Relaxed structures from a DFT study of these cases:
- dicarbonyl(cyclopentadienyl)(ethyl)ruthenium adsorbed on a full inhibitor layer of acetic acid (bound by AcOH → C2H3O2* + ½ H2; 7.6 per nm²) on bare Ru(0001)
- the reaction [C2H3O2]* + RuCpEt(CO)2 → [C2H3O2]Ru(C5H5)Et(CO)* + CO (RuCpEt(CO)2 = dicarbonyl(cyclopentadienyl)(ethyl)ruthenium) at a full inhibitor layer of acetic acid (bound by AcOH → C2H3O2* + ½ H2; 7.6 per nm²) on bare Ru(0001)
- the reaction RuCpEt(CO)2 → C9H9O2Ru* + H* (by C-H scission; RuCpEt(CO)2 = dicarbonyl(cyclopentadienyl)(ethyl)ruthenium) at a full inhibitor layer of acetic acid (bound by AcOH → C2H3O2* + ½ H2; 7.6 per nm²) on bare Ru(0001)
- the reaction RuCpEt(CO)2 → Ru(C5H5)Et(CO)* + CO* (RuCpEt(CO)2 = dicarbonyl(cyclopentadienyl)(ethyl)ruthenium) at a full inhibitor layer of acetic acid (bound by AcOH → C2H3O2* + ½ H2; 7.6 per nm²) on bare Ru(0001)
- dicarbonyl(cyclopentadienyl)(ethyl)ruthenium adsorbed on a full inhibitor layer of acetic acid (bound by AcOH → C2H3O2* + ½ H2; 7.6 per nm²), less one molecule per cell, on bare Ru(0001)
- the reaction RuCpEt(CO)2 → C9H9O2Ru* + H* (by C-H scission; RuCpEt(CO)2 = dicarbonyl(cyclopentadienyl)(ethyl)ruthenium) at a full inhibitor layer of acetic acid (bound by AcOH → C2H3O2* + ½ H2; 7.6 per nm²), less one molecule per cell, on bare Ru(0001)
- the reaction RuCpEt(CO)2 → Ru(C5H5)Et(CO)* + CO* (RuCpEt(CO)2 = dicarbonyl(cyclopentadienyl)(ethyl)ruthenium) at a full inhibitor layer of acetic acid (bound by AcOH → C2H3O2* + ½ H2; 7.6 per nm²), less one molecule per cell, on bare Ru(0001)
- the reaction [C2H3O2]* + RuCpEt(CO)2 → [C2H3O2]Ru(C5H5)Et(CO)* + CO (RuCpEt(CO)2 = dicarbonyl(cyclopentadienyl)(ethyl)ruthenium) at a full inhibitor layer of acetic acid (bound by AcOH → C2H3O2* + ½ H2; 7.6 per nm²), less one molecule per cell, on bare Ru(0001)

They can include metastable forms and reference structures, such as a clean host or a free molecule. Learned potentials proposed many of the starting structures, and made any amorphous part.

A slab (C31H43O24Ru101, net moment 0.9 μB), relaxed in r2SCAN+rVV10 with the first 50 atoms held:
199
Lattice="13.485 0 0 -6.7425 11.6784 0 0 0 30" pbc="T T F"
Ru 0 1.557 6
Ru 2.697 1.557 6
Ru 5.394 1.557 6
Ru 8.091 1.557 6
Ru 10.788 1.557 6
Ru -1.349 3.893 6
Ru 1.348 3.893 6
Ru 4.045 3.893 6
Ru 6.742 3.893 6
Ru 9.439 3.893 6
Ru -2.697 6.229 6
Ru 0 6.229 6
Ru 2.697 6.229 6
Ru 5.394 6.229 6
Ru 8.091 6.229 6
Ru -4.046 8.564 6
Ru -1.349 8.564 6
Ru 1.348 8.564 6
Ru 4.045 8.564 6
Ru 6.742 8.564 6
Ru -5.394 10.9 6
Ru -2.697 10.9 6
Ru 0 10.9 6
Ru 2.697 10.9 6
Ru 5.394 10.9 6
Ru 1.348 0.779 8.126
Ru 4.045 0.779 8.126
Ru 6.742 0.779 8.126
Ru 9.439 0.779 8.126
Ru 12.136 0.779 8.126
Ru 0 3.114 8.126
Ru 2.697 3.114 8.126
Ru 5.394 3.114 8.126
Ru 8.091 3.114 8.126
Ru 10.788 3.114 8.126
Ru -1.349 5.45 8.126
Ru 1.348 5.45 8.126
Ru 4.045 5.45 8.126
Ru 6.742 5.45 8.126
Ru 9.439 5.45 8.126
Ru -2.697 7.786 8.126
Ru 0 7.786 8.126
Ru 2.697 7.786 8.126
Ru 5.394 7.786 8.126
Ru 8.091 7.786 8.126
Ru -4.046 10.121 8.126
Ru -1.349 10.121 8.126
Ru 1.348 10.121 8.126
Ru 4.045 10.121 8.126
Ru 6.742 10.121 8.126
Ru 0.005 1.563 10.244
Ru 4.05 3.89 10.249
Ru 2.69 6.225 10.244
Ru 5.387 6.224 10.244
Ru 4.045 8.566 10.241
Ru 6.747 8.562 10.249
Ru -5.394 10.9 10.243
Ru 5.395 10.908 10.239
Ru 2.702 1.555 10.254
Ru 5.399 1.554 10.257
Ru 8.092 1.553 10.254
Ru 10.791 1.561 10.257
Ru -1.348 3.894 10.257
Ru 1.351 3.897 10.253
Ru 6.746 3.895 10.258
Ru 9.441 3.892 10.265
Ru -2.706 6.228 10.256
Ru -0.004 6.23 10.254
Ru 8.091 6.225 10.258
Ru -4.043 8.555 10.252
Ru -1.352 8.564 10.259
Ru 1.35 8.567 10.252
Ru -2.698 10.894 10.258
Ru -0.004 10.896 10.26
Ru 2.698 10.901 10.261
Ru 1.351 0.741 12.283
Ru 6.773 0.749 12.291
Ru 4.066 0.785 12.297
Ru 9.49 0.791 12.308
Ru 12.144 0.773 12.278
Ru 0.038 3.11 12.293
Ru 2.679 3.121 12.29
Ru 5.391 3.085 12.297
Ru 8.098 3.117 12.291
Ru 10.821 3.139 12.306
Ru -1.371 5.445 12.288
Ru 9.391 5.449 12.322
Ru 1.338 5.48 12.295
Ru 4.045 5.451 12.277
Ru 6.688 5.472 12.313
Ru -2.707 7.792 12.304
Ru 0.026 7.774 12.291
Ru 2.737 7.806 12.279
Ru 5.422 7.8 12.261
Ru 8.072 7.793 12.298
Ru -4.084 10.126 12.3
Ru -1.371 10.095 12.305
Ru 1.339 10.135 12.304
Ru 4.068 10.094 12.293
Ru 6.73 10.094 12.269
H 6.735 8.568 13.389
O 1.34 0.517 14.349
O 6.949 0.591 14.339
O 12.035 0.73 14.325
O 8.14 3.249 14.332
O -1.46 5.327 14.345
O 4.135 5.489 14.329
O 0.179 7.633 14.349
O 2.966 7.948 14.344
O 9.792 0.836 14.378
O 4.199 0.92 14.365
O 5.316 2.868 14.359
O 0.259 3.083 14.355
O 2.499 3.126 14.355
O 11.015 3.327 14.392
O 9.121 5.273 14.413
O 6.372 5.526 14.415
O 1.295 5.69 14.359
O -2.624 7.953 14.366
O -1.482 9.892 14.366
O 4.118 9.867 14.389
O -4.259 10.273 14.39
O 1.295 10.313 14.388
C 10.929 0.809 14.928
C 4.815 1.863 14.933
C 1.379 3.076 14.932
C -1.941 4.33 14.946
C 8.574 4.26 14.941
C 0.779 6.687 14.93
C -2.022 8.906 14.936
C 3.522 8.906 14.948
C 0.809 11.339 14.939
C 5.228 5.473 14.951
C -4.831 11.247 14.952
H 7.884 6.818 15.701
H -4.727 8.436 15.656
C 7.853 7.885 15.872
C 6.728 8.489 16.322
H 6.623 9.568 16.31
C 10.998 0.854 16.425
C 4.969 1.783 16.425
C 1.387 3.027 16.431
C 8.417 4.205 16.435
C -1.875 4.379 16.445
C 5.132 5.382 16.447
C 0.859 6.754 16.427
H 5.802 7.936 16.358
C -1.96 8.88 16.435
C 3.468 8.863 16.446
C 0.933 11.482 16.428
C -4.845 11.295 16.453
H 7.685 0.859 16.686
H 11.92 1.342 16.735
H 5.93 2.204 16.712
H 7.356 4.124 16.66
H 5.148 4.327 16.718
H -0.83 4.355 16.744
H 1.003 0.128 16.804
H 2.771 0.184 16.781
H 4.906 0.747 16.751
H 10.13 1.361 16.84
H 2.221 2.427 16.78
H 0.456 2.61 16.808
H 8.902 3.302 16.807
H 1.515 4.041 16.814
H -2.301 5.322 16.787
H 4.182 5.793 16.785
H 1.755 6.248 16.782
H 0.861 7.79 16.752
H 3.592 7.842 16.796
H -2.21 7.891 16.811
H -0.959 9.157 16.762
H 2.477 9.188 16.76
H -2.665 9.614 16.829
H 1.842 11.01 16.785
H 4.276 11.513 16.81
H 4.182 2.36 16.912
H 11.092 3.543 16.902
H 8.834 5.08 16.923
H 5.963 5.882 16.943
H -0.019 6.27 16.852
H 4.218 9.505 16.898
H -4.793 10.297 16.882
H 0.075 11.012 16.912
H -3.967 7.011 17.749
C 9.133 7.239 18.73
C 6.44 10.048 18.948
Ru 7.047 8.301 18.976
O 6.067 11.142 18.992
C 5.308 7.683 19.091
H -3.571 9.295 19.1
H 7.947 5.42 19.238
O 4.242 7.273 19.273
C -4.18 8.464 19.421
C 8.27 6.417 19.496
C 7.959 7.114 20.71
C 8.594 8.374 20.663
H -4.937 9.137 21.424
H 7.34 6.744 21.512
